Relaxed structures from a DFT study of the aqueous cleavage of the Si-O bond of Si(OH)3-OSi(OH)F2 (a cluster model of SiO2) by acid hydrolysis with H3O⁺; 3 further explicit waters

They can include metastable forms and fragments. Learned potentials proposed many of the starting structures.

The reactants' complex (2 F, 13 H, 9 O and 2 Si atoms, charge +1, singlet), relaxed in B3LYP-D4 in a continuum of water:
26
pbc="F F F"
O -0.654 -0.329 -2.149
Si 0.615 -1.242 -1.771
F 1.409 -1.699 -3.076
F 0.049 -2.597 -1.148
O 1.657 -0.556 -0.771
Si 1.928 0.471 0.485
O 2.111 -0.363 1.86
O 3.241 1.375 0.185
O 0.626 1.459 0.624
O -1.525 0.24 1.635
O -0.158 -1.787 2.557
O -0.377 2.283 -1.757
O -2.842 -0.512 -0.382
H -0.579 0.669 -2.106
H 1.372 -0.942 2.164
H 4.094 0.954 -0.003
H 0.283 1.897 -0.198
H -1.106 -0.589 2.038
H -0.757 0.786 1.286
H -2.095 -0.055 0.809
H -0.281 -2.619 2.07
H -0.268 -2.015 3.496
H 0.211 2.764 -2.362
H -1.204 2.793 -1.735
H -3.554 0.099 -0.628
H -2.197 -0.482 -1.123

The products' complex (2 F, 13 H, 9 O and 2 Si atoms, charge +1, singlet), relaxed in B3LYP-D4 in a continuum of water:
26
pbc="F F F"
O 1.291 -2.38 -0.958
Si 2.283 -1.378 -0.2
F 2.392 -1.689 1.364
F 3.745 -1.676 -0.771
O 1.933 0.195 -0.296
Si -0.766 1.007 1.967
O -0.942 -0.62 1.816
O -1.733 1.534 0.738
O 0.784 1.47 1.836
O -1.306 -1.883 -0.585
O -1.62 0.434 -1.638
O 0.74 1.139 -2.497
O -1.365 1.615 3.351
H 0.304 -2.276 -0.858
H -0.423 -1.202 2.393
H -1.972 2.475 0.706
H 1.301 1.085 1.09
H -1.311 -1.558 0.348
H -1.983 -2.575 -0.653
H 1.028 0.714 -3.323
H -0.728 0.71 -2.034
H -1.54 -0.546 -1.351
H 1.543 0.575 -1.132
H 0.834 2.095 -2.647
H -1.712 0.935 -0.765
H -0.775 1.802 4.098

An intermediate (2 F, 13 H, 9 O and 2 Si atoms, charge +1, singlet), relaxed in B3LYP-D4 in a continuum of water:
26
pbc="F F F"
O 3.33 -0.355 -2.919
Si 3.354 0.788 -1.776
F 4.656 0.591 -0.866
F 3.607 2.213 -2.459
O 2.043 0.822 -0.877
Si 0.532 0.031 -0.724
O 0.784 -0.538 0.828
O -0.415 1.39 -0.882
O 0.784 -0.968 -2.021
O -0.985 0.065 2.657
O -1.244 -0.899 -0.536
O -1.886 2.062 1.39
O -2.356 -1.952 1.723
H 2.484 -0.855 -2.92
H 1.691 -0.406 1.149
H 0.08 2.188 -1.125
H 0.098 -1.621 -2.219
H -0.211 -0.156 2.042
H -1.617 -0.701 2.491
H -1.423 0.905 2.213
H -1.997 -0.422 -0.924
H -1.576 -1.318 0.301
H -2.843 2.039 1.232
H -1.465 1.894 0.513
H -3.327 -1.954 1.698
H -2.097 -2.843 2.01

An intermediate (2 F, 13 H, 9 O and 2 Si atoms, charge +1, singlet), relaxed in B3LYP-D4 in a continuum of water:
26
pbc="F F F"
O -0.091 1.4 2.569
Si -0.759 -0.051 2.37
F 0.154 -1.265 2.85
F -1.956 -0.057 3.432
O -1.494 -0.388 0.94
Si -0.397 -0.421 -0.709
O -0.87 -1.965 -1.007
O 0.639 -0.454 -2.19
O -1.246 0.842 -1.324
O 2.253 1.42 -2.521
O -3.934 -0.8 0.703
O 0.794 -0.125 0.383
O 3.342 0.621 -0.154
H 0.622 1.655 1.962
H -1.399 -2.413 -0.332
H 1.088 -1.291 -2.394
H -1.88 1.279 -0.737
H -4.47 -0.054 1.021
H 4.01 -0.082 -0.183
H 2.822 1.321 -3.301
H -4.23 -1.568 1.22
H -2.54 -0.558 0.879
H 1.731 0.097 0.151
H 2.83 1.255 -1.735
H 3.672 1.262 0.497
H 1.308 0.34 -2.391
